Relaxed point defects in Nb2MoO8 (P1)

Each is one defect in a periodic cell, named by the atoms that it adds and removes. Nearby atoms may have rearranged, and its site needn't be the most stable one. Unless it was free, the lattice is the bulk crystal's, which may come from another functional.

Ti in place of one Nb atom (Mo16Nb31O128Ti, charge -1), loosely relaxed in r2SCAN:
176
Lattice="-5.8075 -7.8903 10.0893 -5.7576 8.0372 10.0894 -15.4202 0.0085 -0.0016" pbc="T T T"
O -13.509 0.231 0.487
O -9.65 0.243 0.495
O -5.794 0.241 0.492
O -1.933 0.218 0.485
O -15.431 0.276 2.139
O -11.577 0.302 2.155
O -7.723 0.296 2.157
O -3.866 0.294 2.153
O -9.663 -1.635 2.641
O -5.815 -1.644 2.641
Nb -13.527 0.548 2.618
Nb -9.654 0.546 2.65
Nb -5.79 0.539 2.648
Nb -1.918 0.541 2.615
O -13.496 -1.634 2.662
O -1.978 -1.641 2.662
O -17.292 0.34 4.533
O -13.45 0.341 4.537
O -9.592 0.329 4.549
O -5.745 0.319 4.548
O -15.276 -3.537 6.373
O -11.424 -3.541 6.374
O -7.57 -3.541 6.378
O -3.709 -3.548 6.382
Mo -16.991 -3.306 6.374
Mo -13.138 -3.309 6.374
Mo -9.283 -3.311 6.378
Mo -5.424 -3.325 6.39
O -17.14 -1.6 6.364
O -13.286 -1.603 6.366
O -9.433 -1.604 6.375
O -5.576 -1.615 6.382
O -15.265 0.439 6.364
O -11.413 0.438 6.361
O -7.561 0.436 6.374
O -3.701 0.431 6.362
Mo -16.98 0.674 6.35
Mo -13.129 0.672 6.355
Mo -9.276 0.669 6.375
Mo -5.416 0.664 6.369
O -17.126 2.381 6.363
O -13.273 2.381 6.367
O -9.42 2.376 6.373
O -5.562 2.371 6.367
O -15.251 4.419 6.372
O -11.399 4.421 6.373
O -7.545 4.42 6.37
O -3.683 4.417 6.369
Mo -16.966 4.655 6.374
Mo -13.113 4.652 6.374
Mo -9.258 4.652 6.377
Mo -5.399 4.652 6.374
O -17.313 -3.656 8.192
O -13.463 -3.661 8.191
O -9.61 -3.663 8.192
O -5.753 -3.662 8.203
O -17.301 0.32 8.179
O -13.441 0.318 8.185
O -9.603 0.318 8.193
O -5.739 0.326 8.188
O -17.291 4.296 8.189
O -13.435 4.297 8.191
O -9.58 4.292 8.19
O -5.728 4.305 8.182
O -17.37 -5.711 10.096
O -13.534 -5.712 10.096
O -9.688 -5.716 10.095
O -5.823 -5.747 10.108
Nb -5.812 -3.964 10.09
Nb -17.375 -3.912 10.082
Nb -13.521 -3.912 10.083
Nb -9.667 -3.917 10.084
O -17.371 -1.727 10.095
O -13.514 -1.731 10.096
O -9.669 -1.732 10.1
O -5.809 -1.717 10.101
Nb -17.357 0.075 10.07
Nb -13.496 0.071 10.078
Nb -9.662 0.07 10.091
Nb -5.8 0.077 10.082
O -13.507 2.249 10.096
O -9.655 2.25 10.098
O -17.355 2.253 10.096
O -5.798 2.293 10.1
Nb -13.492 4.05 10.084
Nb -17.348 4.055 10.082
Nb -9.641 4.052 10.086
Nb -5.784 4.104 10.082
O -17.33 6.222 10.095
O -13.493 6.226 10.098
O -9.661 6.219 10.087
O -5.782 6.26 10.107
Ti -21.19 7.995 10.111
Nb -17.372 8.026 10.087
Nb -13.483 8.029 10.088
Nb -9.591 8.022 10.086
O -19.297 -3.667 10.581
O -15.443 -3.657 10.581
O -11.593 -3.664 10.581
O -7.74 -3.67 10.581
O -19.283 0.331 10.574
O -15.426 0.318 10.577
O -11.578 0.319 10.593
O -7.729 0.325 10.583
O -19.267 4.314 10.587
O -15.417 4.296 10.583
O -11.567 4.293 10.585
O -7.718 4.31 10.591
O -21.227 -3.608 12.246
O -17.372 -3.61 12.246
O -13.52 -3.612 12.246
O -9.665 -3.613 12.247
O -21.213 0.382 12.245
O -17.356 0.372 12.24
O -17.342 4.351 12.249
O -13.493 4.35 12.248
O -13.504 0.368 12.253
O -9.652 0.368 12.259
O -9.641 4.346 12.251
O -21.202 4.372 12.258
O -19.321 -5.536 12.719
O -15.46 -5.54 12.725
O -11.608 -5.547 12.722
O -7.745 -5.543 12.716
Nb -19.302 -3.362 12.745
Nb -15.446 -3.364 12.749
Nb -7.735 -3.368 12.746
O -19.302 -1.559 12.724
O -15.45 -1.562 12.726
O -11.596 -1.566 12.731
O -7.737 -1.565 12.724
Nb -19.283 0.622 12.744
O -19.284 2.424 12.727
O -15.434 2.421 12.727
O -11.586 2.419 12.732
O -7.728 2.419 12.731
Nb -19.273 4.604 12.75
Nb -15.419 4.599 12.75
Nb -11.592 -3.368 12.75
Nb -15.427 0.618 12.75
Nb -11.579 0.613 12.804
Nb -7.725 0.617 12.752
Nb -11.566 4.589 12.759
Nb -7.712 4.598 12.754
O -23.095 -3.576 14.639
O -19.243 -3.577 14.64
O -15.392 -3.582 14.643
O -11.539 -3.592 14.64
O -23.081 0.404 14.641
O -19.232 0.402 14.639
O -15.378 0.398 14.642
O -23.077 4.376 14.647
O -19.218 4.373 14.646
O -15.365 4.383 14.644
O -11.521 0.412 14.674
O -11.51 4.375 14.652
O -22.917 -1.53 16.465
O -19.069 -1.532 16.465
O -15.214 -1.533 16.466
O -11.355 -1.535 16.458
O -21.052 0.514 16.46
O -17.201 0.513 16.46
O -13.343 0.513 16.474
O -9.47 0.51 16.481
Mo -18.915 0.746 16.466
Mo -15.052 0.748 16.471
Mo -22.77 0.753 16.471
O -22.906 2.46 16.469
O -19.059 2.454 16.468
O -15.201 2.457 16.463
O -11.342 2.454 16.51
Mo -11.192 0.741 16.562
O -23.074 0.394 18.285
O -19.234 0.39 18.282
O -15.383 0.394 18.278
O -11.5 0.381 18.319

Ti in place of one Nb atom (Mo16Nb31O128Ti, atomic moments summing to 0.8 μB), loosely relaxed in r2SCAN:
176
Lattice="-5.8075 -7.8903 10.0893 -5.7576 8.0372 10.0894 -15.4202 0.0085 -0.0016" pbc="T T T"
O -13.549 0.175 0.464
O -5.793 0.245 0.485
O -1.898 0.155 0.455
O -9.66 0.257 0.484
O -11.59 0.293 2.141
O -3.861 0.279 2.14
O -15.436 0.353 2.139
O -7.724 0.301 2.153
O -9.682 -1.639 2.63
O -5.823 -1.648 2.648
Nb -13.523 0.542 2.641
Nb -1.921 0.533 2.638
O -13.541 -1.634 2.676
O -1.957 -1.642 2.674
Nb -9.657 0.541 2.65
Nb -5.786 0.536 2.65
O -9.581 0.32 4.548
O -17.286 0.365 4.539
O -13.457 0.366 4.543
O -5.73 0.337 4.552
O -17.147 -1.6 6.348
O -13.275 -1.606 6.337
O -3.709 -3.555 6.385
O -15.273 -3.527 6.374
O -11.414 -3.548 6.366
O -7.56 -3.546 6.389
Mo -16.987 -3.305 6.378
Mo -13.127 -3.311 6.371
Mo -9.275 -3.313 6.378
Mo -5.422 -3.319 6.381
O -9.424 -1.608 6.383
O -5.568 -1.614 6.366
O -15.262 0.44 6.375
O -11.407 0.434 6.357
O -7.551 0.436 6.377
O -3.697 0.438 6.369
Mo -16.975 0.677 6.372
Mo -13.12 0.673 6.371
Mo -9.267 0.668 6.373
Mo -5.412 0.676 6.376
O -17.123 2.382 6.396
O -13.265 2.379 6.402
O -9.416 2.374 6.37
O -5.558 2.382 6.4
O -15.248 4.425 6.371
O -11.39 4.421 6.362
O -7.535 4.411 6.391
O -3.69 4.429 6.374
Mo -9.251 4.648 6.378
Mo -16.962 4.656 6.371
Mo -13.104 4.653 6.371
Mo -5.402 4.667 6.381
O -9.611 -3.674 8.194
O -5.745 -3.65 8.21
O -17.307 -3.645 8.196
O -13.449 -3.64 8.19
O -17.297 0.304 8.188
O -13.433 0.29 8.187
O -9.601 0.32 8.192
O -5.734 0.302 8.193
O -17.288 4.318 8.19
O -13.425 4.321 8.191
O -9.589 4.288 8.192
O -5.714 4.354 8.212
Ti -21.236 -7.681 10.108
O -17.45 -5.716 10.084
O -13.544 -5.717 10.074
O -9.631 -5.725 10.107
O -5.841 -5.726 10.105
Nb -17.381 -3.915 10.085
Nb -13.521 -3.918 10.078
Nb -9.666 -3.923 10.082
Nb -5.815 -3.898 10.09
O -17.387 -1.733 10.104
O -13.538 -1.738 10.116
O -9.674 -1.74 10.096
O -5.822 -1.743 10.109
Nb -17.362 0.067 10.081
Nb -13.499 0.064 10.084
Nb -9.668 0.062 10.084
Nb -5.805 0.061 10.084
O -13.525 2.247 10.077
O -17.42 2.258 10.09
O -9.618 2.25 10.112
O -5.813 2.26 10.088
Nb -13.498 4.047 10.079
Nb -17.357 4.059 10.08
Nb -9.646 4.051 10.084
Nb -5.793 4.056 10.091
O -17.339 6.228 10.104
O -13.514 6.227 10.115
O -9.665 6.221 10.093
Nb -17.36 8.028 10.08
Nb -13.484 8.027 10.083
Nb -9.606 8.02 10.077
O -21.226 6.328 10.225
O -19.314 -3.652 10.577
O -15.455 -3.684 10.576
O -11.591 -3.685 10.576
O -7.736 -3.652 10.579
O -19.298 0.309 10.576
O -15.438 0.329 10.579
O -11.582 0.321 10.578
O -7.73 0.301 10.582
O -15.432 4.282 10.579
O -11.569 4.287 10.579
O -19.297 4.376 10.567
O -7.706 4.366 10.571
O -21.234 -3.615 12.25
O -17.378 -3.609 12.242
O -13.522 -3.624 12.239
O -9.67 -3.608 12.246
O -21.224 0.375 12.24
O -17.365 0.368 12.245
O -13.507 0.373 12.25
O -13.499 4.347 12.243
O -17.361 4.356 12.243
O -9.64 4.356 12.248
O -9.66 0.355 12.257
O -21.211 4.339 12.261
O -11.603 -5.551 12.716
O -7.783 -5.553 12.674
O -19.305 -5.544 12.677
O -15.483 -5.547 12.726
Nb -15.447 -3.368 12.748
O -19.315 -1.564 12.738
O -15.46 -1.566 12.722
O -11.614 -1.567 12.724
O -7.746 -1.571 12.747
Nb -19.292 0.622 12.741
Nb -15.43 0.616 12.748
Nb -7.733 0.615 12.746
O -19.299 2.424 12.68
O -15.456 2.419 12.735
O -11.587 2.417 12.71
O -7.746 2.418 12.691
Nb -15.426 4.596 12.748
Nb -19.303 -3.368 12.754
Nb -11.594 -3.371 12.754
Nb -7.741 -3.375 12.755
Nb -11.58 0.612 12.804
Nb -19.284 4.601 12.759
Nb -11.569 4.584 12.757
Nb -7.714 4.594 12.764
O -23.098 -3.612 14.642
O -19.244 -3.612 14.641
O -15.369 -3.584 14.641
O -11.537 -3.586 14.647
O -23.084 0.434 14.639
O -19.238 0.432 14.635
O -15.34 0.393 14.644
O -19.219 4.346 14.644
O -15.346 4.386 14.643
O -11.522 0.433 14.676
O -23.077 4.355 14.65
O -11.504 4.354 14.651
O -22.921 -1.53 16.436
O -19.061 -1.532 16.433
O -17.19 0.516 16.441
O -15.201 -1.537 16.469
O -11.356 -1.518 16.458
O -21.045 0.508 16.46
O -13.329 0.508 16.509
O -9.47 0.521 16.481
Mo -18.903 0.747 16.465
Mo -15.042 0.744 16.468
Mo -22.757 0.753 16.467
O -22.893 2.46 16.492
O -19.056 2.453 16.494
O -15.186 2.451 16.463
O -11.341 2.452 16.534
Mo -11.188 0.743 16.557
O -23.07 0.377 18.28
O -19.218 0.365 18.277
O -15.403 0.39 18.278
O -11.474 0.383 18.34

V in place of one Mo atom (Mo7Nb16O64V, charge +1), loosely relaxed in r2SCAN:
88
Lattice="-7.735 -7.9595 -0.0008 -5.7825 0.0734 10.0893 -11.5527 3.9882 -0.0012" pbc="T T T"
O -7.736 -5.772 0.016
O -7.733 -1.794 0.022
O -3.889 -1.79 0.007
O -7.735 2.178 0.015
Nb -11.594 -3.938 0.066
O -17.383 -3.745 0.479
O -13.527 -3.709 0.484
O -9.653 -3.71 0.508
O -5.812 -3.705 0.523
O -13.513 0.249 0.465
O -9.667 0.259 0.483
O -5.802 0.26 0.483
O -1.953 0.271 0.463
O -19.309 -3.683 2.132
O -15.459 -3.651 2.141
O -11.594 -3.694 2.129
O -11.583 0.332 2.111
O -3.879 0.353 2.121
O -7.729 -3.642 2.184
O -15.438 0.307 2.156
O -7.736 0.302 2.156
Nb -9.682 -7.396 2.649
O -13.563 -5.586 2.596
O -9.668 -5.592 2.605
Nb -17.386 -3.406 2.606
O -17.409 -1.612 2.601
O -13.512 -1.608 2.602
Nb -13.506 0.571 2.645
Nb -9.66 0.564 2.638
Nb -5.806 0.577 2.649
O -13.533 2.374 2.61
Nb -13.542 -3.406 2.656
Nb -9.647 -3.423 2.674
Nb -5.801 -3.428 2.69
O -9.705 -1.622 2.663
O -5.792 -1.628 2.733
O -9.663 2.37 2.728
O -21.185 -3.619 4.53
O -13.395 -3.628 4.527
O -13.46 0.332 4.53
O -9.609 0.297 4.545
O -5.705 0.412 4.547
O -9.629 -3.684 4.566
O -17.255 -3.486 4.553
O -17.311 0.205 4.605
V -16.893 -3.805 6.218
O -15.254 -3.75 6.241
O -19.114 -3.675 6.293
O -9.426 -1.613 6.346
O -5.532 -1.509 6.321
O -7.554 0.419 6.349
O -11.396 -7.447 6.385
Mo -13.1 -7.232 6.368
O -17.165 -5.637 6.379
O -9.298 -5.581 6.383
O -13.269 -5.531 6.38
O -11.434 -3.494 6.402
O -7.552 -3.502 6.363
Mo -20.776 -3.318 6.353
Mo -13.15 -3.299 6.377
Mo -9.274 -3.337 6.376
O -13.359 -1.598 6.362
O -15.3 0.444 6.358
O -11.431 0.431 6.363
Mo -9.262 0.548 6.357
Mo -13.141 0.666 6.36
Mo -16.99 0.782 6.356
O -13.302 2.368 6.352
O -17.185 -2.378 7.365
O -17.309 -3.604 8.132
O -17.316 0.299 8.123
O -21.111 -3.672 8.178
O -9.608 -3.655 8.186
O -13.504 -3.636 8.195
O -13.473 0.315 8.18
O -9.593 0.258 8.159
O -5.734 0.357 8.172
O -17.392 -5.647 9.905
O -17.378 -1.721 10.026
Nb -17.375 0.088 10.044
O -17.381 2.258 10.028
Nb -21.23 -3.909 10.054
Nb -13.517 -3.897 10.082
Nb -9.679 -3.914 10.084
O -21.268 -1.721 10.08
Nb -13.515 0.077 10.065
Nb -9.663 0.075 10.075
Nb -5.815 0.077 10.055

V in place of one Mo atom (Mo7Nb16O64V, charge +3), loosely relaxed in r2SCAN:
88
Lattice="-7.735 -7.9595 -0.0008 -5.7825 0.0734 10.0893 -11.5527 3.9882 -0.0012" pbc="T T T"
O -7.735 -5.777 0.014
Nb -15.453 -3.991 0.012
Nb -3.896 -3.993 0.016
O -11.613 -1.812 0.015
Nb -3.876 -0.007 0.023
O -7.721 2.176 0.009
O -17.381 -3.767 0.521
O -13.524 -3.734 0.503
O -9.673 -3.733 0.514
O -5.823 -3.723 0.524
O -13.508 0.245 0.451
O -9.663 0.243 0.466
O -5.8 0.221 0.509
O -1.934 0.235 0.503
O -15.437 0.298 2.147
O -11.583 0.328 2.085
O -7.736 0.281 2.136
O -19.298 -3.703 2.157
O -15.453 -3.662 2.157
O -11.606 -3.699 2.174
O -7.74 -3.653 2.163
O -3.875 0.307 2.15
Nb -9.661 0.543 2.605
O -13.527 2.36 2.631
Nb -9.669 -7.414 2.651
O -13.552 -5.611 2.665
O -9.67 -5.611 2.655
Nb -5.811 -3.46 2.7
Nb -17.376 -3.444 2.691
Nb -13.53 -3.426 2.692
Nb -9.671 -3.431 2.657
O -17.412 -1.638 2.667
O -13.505 -1.629 2.651
O -9.707 -1.626 2.705
Nb -5.816 0.549 2.668
Nb -13.495 0.559 2.651
O -9.656 2.346 2.705
O -5.801 -1.664 2.769
O -13.412 0.356 4.545
O -9.599 -3.665 4.579
O -21.165 -3.633 4.575
O -17.24 -3.613 4.617
O -13.635 -3.617 4.621
O -17.257 0.184 4.64
O -9.592 0.343 4.55
O -5.754 0.356 4.575
O -13.304 -5.519 6.348
O -15.218 0.72 6.348
O -11.433 -7.486 6.372
Mo -13.157 -7.221 6.373
O -17.343 -5.628 6.359
O -9.493 -5.558 6.381
V -17.425 -3.969 6.393
O -7.56 -3.599 6.388
O -19.135 -3.424 6.388
O -11.421 -3.435 6.367
Mo -9.253 -3.429 6.384
Mo -20.942 -3.287 6.383
O -15.511 -3.236 6.405
Mo -13.123 -3.246 6.387
O -16.247 -2.2 6.359
O -13.344 -1.55 6.394
O -9.33 -1.607 6.37
O -5.729 -1.517 6.417
Mo -9.279 0.285 6.363
O -11.382 0.381 6.371
O -7.591 0.536 6.368
Mo -13.08 0.718 6.361
Mo -16.934 0.802 6.363
O -13.11 2.432 6.358
O -13.601 -3.678 8.139
O -17.222 0.079 8.056
O -21.18 -3.656 8.176
O -17.246 -3.664 8.155
O -9.622 -3.671 8.17
O -9.578 0.335 8.181
O -13.433 0.366 8.17
O -5.744 0.41 8.186
O -17.372 2.236 9.923
O -13.523 -1.737 10.042
O -9.676 -1.729 10.03
Nb -17.373 0.06 10.014
Nb -13.506 0.063 10.048
O -17.403 -5.709 10.051
Nb -17.388 -3.907 10.083
Nb -13.532 -3.907 10.079
O -21.26 -1.726 10.063
Nb -5.796 0.055 10.067

V in place of one Mo atom (Mo7Nb16O64V, charge +2, atomic moments summing to 0.8 μB), loosely relaxed in r2SCAN:
88
Lattice="-7.735 -7.9595 -0.0008 -5.7825 0.0734 10.0893 -11.5527 3.9882 -0.0012" pbc="T T T"
O -7.742 -5.777 0.016
Nb -15.459 -3.983 0.013
Nb -3.899 -3.987 0.01
O -11.605 -1.81 0.003
Nb -3.874 -0.002 0.027
O -7.721 2.182 0.001
O -17.383 -3.753 0.511
O -13.529 -3.731 0.506
O -9.68 -3.733 0.502
O -5.821 -3.724 0.524
O -13.511 0.247 0.457
O -9.661 0.239 0.461
O -5.797 0.224 0.509
O -1.937 0.237 0.508
O -11.584 0.316 2.091
O -7.733 0.283 2.137
O -19.302 -3.694 2.151
O -15.461 -3.668 2.163
O -11.608 -3.694 2.17
O -7.743 -3.663 2.163
O -15.439 0.307 2.151
O -3.874 0.297 2.163
Nb -9.68 -3.437 2.648
O -13.516 -1.626 2.642
Nb -9.66 0.54 2.6
Nb -13.498 0.555 2.649
O -13.511 2.357 2.636
Nb -9.671 -7.416 2.66
O -13.554 -5.614 2.651
O -9.674 -5.615 2.662
Nb -5.815 -3.463 2.697
Nb -17.383 -3.439 2.7
Nb -13.531 -3.426 2.684
O -17.399 -1.637 2.679
O -9.698 -1.633 2.691
Nb -5.812 0.547 2.671
O -9.661 2.337 2.659
O -5.812 -1.665 2.756
O -9.579 0.346 4.546
O -13.412 0.36 4.547
O -17.347 -3.68 4.602
O -9.604 -3.657 4.575
O -21.179 -3.625 4.579
O -13.573 -3.619 4.598
O -17.271 0.206 4.637
O -5.746 0.368 4.576
O -11.429 -7.436 6.38
Mo -13.152 -7.215 6.38
O -17.248 -5.638 6.372
O -13.354 -5.514 6.357
O -9.459 -5.542 6.381
V -17.375 -3.973 6.382
O -7.564 -3.567 6.376
O -11.428 -3.46 6.37
O -19.133 -3.436 6.378
Mo -9.264 -3.402 6.377
Mo -20.909 -3.273 6.386
O -15.492 -3.329 6.397
Mo -13.133 -3.258 6.386
O -16.234 -2.218 6.373
O -13.324 -1.556 6.387
O -9.37 -1.596 6.363
O -5.674 -1.514 6.408
Mo -9.271 0.324 6.363
O -11.38 0.428 6.368
O -7.574 0.5 6.369
O -15.226 0.664 6.359
Mo -13.087 0.718 6.363
Mo -16.94 0.792 6.366
O -13.151 2.433 6.367
O -17.262 0.115 8.067
O -17.357 -3.694 8.154
O -13.551 -3.664 8.161
O -9.619 -3.659 8.172
O -21.179 -3.637 8.18
O -9.572 0.322 8.182
O -13.421 0.359 8.172
O -5.746 0.408 8.186
O -17.368 2.243 9.943
O -9.67 -1.726 10.05
Nb -17.376 0.056 10.02
O -17.397 -5.715 10.073
Nb -17.396 -3.913 10.069
Nb -13.532 -3.907 10.08
O -21.255 -1.72 10.068
O -13.521 -1.73 10.063
Nb -13.504 0.067 10.055
Nb -5.796 0.06 10.072

V in place of one Mo atom (Mo15Nb32O128V, charge -1), loosely relaxed in r2SCAN:
176
Lattice="-5.8075 -7.8903 10.0893 -5.7576 8.0372 10.0894 -15.4202 0.0085 -0.0016" pbc="T T T"
O -13.506 0.243 0.491
O -9.655 0.243 0.488
O -5.793 0.24 0.487
O -1.934 0.237 0.495
O -15.431 0.298 2.17
O -11.577 0.297 2.16
O -7.722 0.294 2.154
O -3.868 0.292 2.158
O -13.525 -1.634 2.628
O -9.665 -1.637 2.632
O -5.808 -1.64 2.637
O -1.962 -1.643 2.635
Nb -13.499 0.549 2.737
Nb -9.656 0.548 2.659
Nb -5.796 0.54 2.657
Nb -1.933 0.54 2.666
O -9.605 0.329 4.543
O -17.298 0.325 4.551
O -5.765 0.32 4.55
O -13.408 0.375 4.581
O -11.416 -3.556 6.368
O -15.282 -3.548 6.367
O -7.575 -3.547 6.371
O -3.721 -3.54 6.373
Mo -16.993 -3.307 6.373
Mo -13.134 -3.3 6.369
Mo -9.293 -3.309 6.373
Mo -5.437 -3.314 6.376
O -17.129 -1.6 6.371
O -13.277 -1.615 6.368
O -9.441 -1.608 6.376
O -5.591 -1.609 6.374
O -7.607 0.446 6.372
O -3.729 0.442 6.373
O -15.244 0.481 6.372
O -11.421 0.479 6.377
Mo -16.943 0.682 6.373
V -13.077 0.746 6.38
Mo -9.331 0.695 6.375
Mo -5.439 0.669 6.375
O -17.134 2.389 6.372
O -13.241 2.386 6.384
O -9.435 2.404 6.373
O -5.589 2.377 6.374
O -15.259 4.416 6.372
O -11.383 4.422 6.375
O -7.543 4.42 6.372
O -3.694 4.41 6.374
Mo -16.969 4.646 6.375
Mo -13.101 4.608 6.376
Mo -5.407 4.646 6.374
Mo -9.257 4.654 6.374
O -17.321 -3.665 8.185
O -13.466 -3.683 8.184
O -9.606 -3.674 8.192
O -5.758 -3.671 8.191
O -17.297 0.313 8.186
O -13.41 0.334 8.165
O -9.602 0.321 8.203
O -5.768 0.309 8.191
O -17.299 4.301 8.193
O -13.438 4.287 8.2
O -9.574 4.304 8.194
O -5.732 4.295 8.192
Nb -13.5 0.07 10
O -17.388 -5.714 10.09
O -13.533 -5.713 10.101
O -9.673 -5.721 10.101
O -5.827 -5.722 10.094
Nb -17.377 -3.914 10.077
Nb -13.522 -3.906 10.07
Nb -9.667 -3.919 10.08
Nb -5.813 -3.921 10.082
O -17.378 -1.738 10.091
O -13.517 -1.741 10.09
O -9.661 -1.744 10.1
O -5.817 -1.741 10.095
Nb -17.356 0.064 10.07
Nb -9.66 0.059 10.081
Nb -5.803 0.06 10.082
O -17.367 2.248 10.095
O -9.646 2.248 10.104
O -5.801 2.243 10.096
O -13.506 2.25 10.134
Nb -17.354 4.049 10.082
Nb -13.497 4.047 10.085
Nb -9.64 4.047 10.083
Nb -5.786 4.044 10.083
O -17.356 6.228 10.099
O -13.493 6.232 10.107
O -9.634 6.228 10.102
O -5.784 6.222 10.1
Nb -21.179 8.033 10.094
Nb -17.351 8.03 10.092
Nb -13.486 8.034 10.082
Nb -9.62 8.029 10.084
O -19.303 -3.66 10.568
O -15.448 -3.665 10.575
O -11.59 -3.67 10.58
O -7.737 -3.671 10.579
O -19.291 0.315 10.571
O -15.431 0.317 10.559
O -11.575 0.316 10.577
O -7.724 0.313 10.585
O -19.279 4.297 10.577
O -15.424 4.301 10.578
O -11.564 4.299 10.58
O -7.71 4.295 10.581
O -21.232 -3.608 12.241
O -17.371 -3.611 12.239
O -13.517 -3.613 12.245
O -9.665 -3.616 12.246
O -21.218 0.37 12.245
O -17.355 0.368 12.236
O -13.503 0.365 12.238
O -9.655 0.368 12.25
O -9.639 4.346 12.248
O -21.207 4.352 12.245
O -17.35 4.351 12.246
O -13.493 4.355 12.25
O -19.316 -5.533 12.692
O -15.458 -5.538 12.72
O -11.604 -5.547 12.726
O -7.753 -5.546 12.725
Nb -19.301 -3.379 12.747
Nb -15.445 -3.365 12.742
Nb -11.593 -3.369 12.746
Nb -7.739 -3.371 12.748
O -19.303 -1.571 12.712
O -15.45 -1.563 12.719
O -11.589 -1.566 12.73
O -7.742 -1.568 12.724
Nb -19.284 0.608 12.738
Nb -15.419 0.616 12.727
Nb -11.591 0.614 12.741
Nb -7.729 0.61 12.748
O -19.292 2.411 12.716
O -15.432 2.42 12.715
O -11.584 2.419 12.726
O -7.729 2.414 12.727
Nb -19.278 4.601 12.75
Nb -15.423 4.6 12.747
Nb -11.568 4.595 12.748
Nb -7.713 4.592 12.749
O -23.108 -3.577 14.638
O -19.242 -3.592 14.636
O -15.384 -3.573 14.637
O -11.538 -3.586 14.641
O -23.091 0.399 14.642
O -19.236 0.377 14.633
O -15.366 0.4 14.63
O -11.529 0.398 14.641
O -23.082 4.382 14.641
O -19.226 4.371 14.632
O -15.363 4.378 14.637
O -11.513 4.376 14.642
O -19.077 -1.571 16.465
O -22.93 -1.535 16.464
O -15.21 -1.53 16.461
O -11.361 -1.537 16.463
O -21.055 0.501 16.462
O -17.193 0.486 16.453
O -13.341 0.506 16.464
O -9.489 0.503 16.459
Mo -22.768 0.738 16.469
Mo -18.909 0.719 16.457
Mo -15.057 0.738 16.456
Mo -11.204 0.738 16.466
O -22.914 2.446 16.464
O -19.055 2.421 16.454
O -15.205 2.444 16.459
O -11.349 2.445 16.466
O -23.096 0.388 18.283
O -19.232 0.374 18.277
O -15.375 0.387 18.279
O -11.516 0.384 18.286
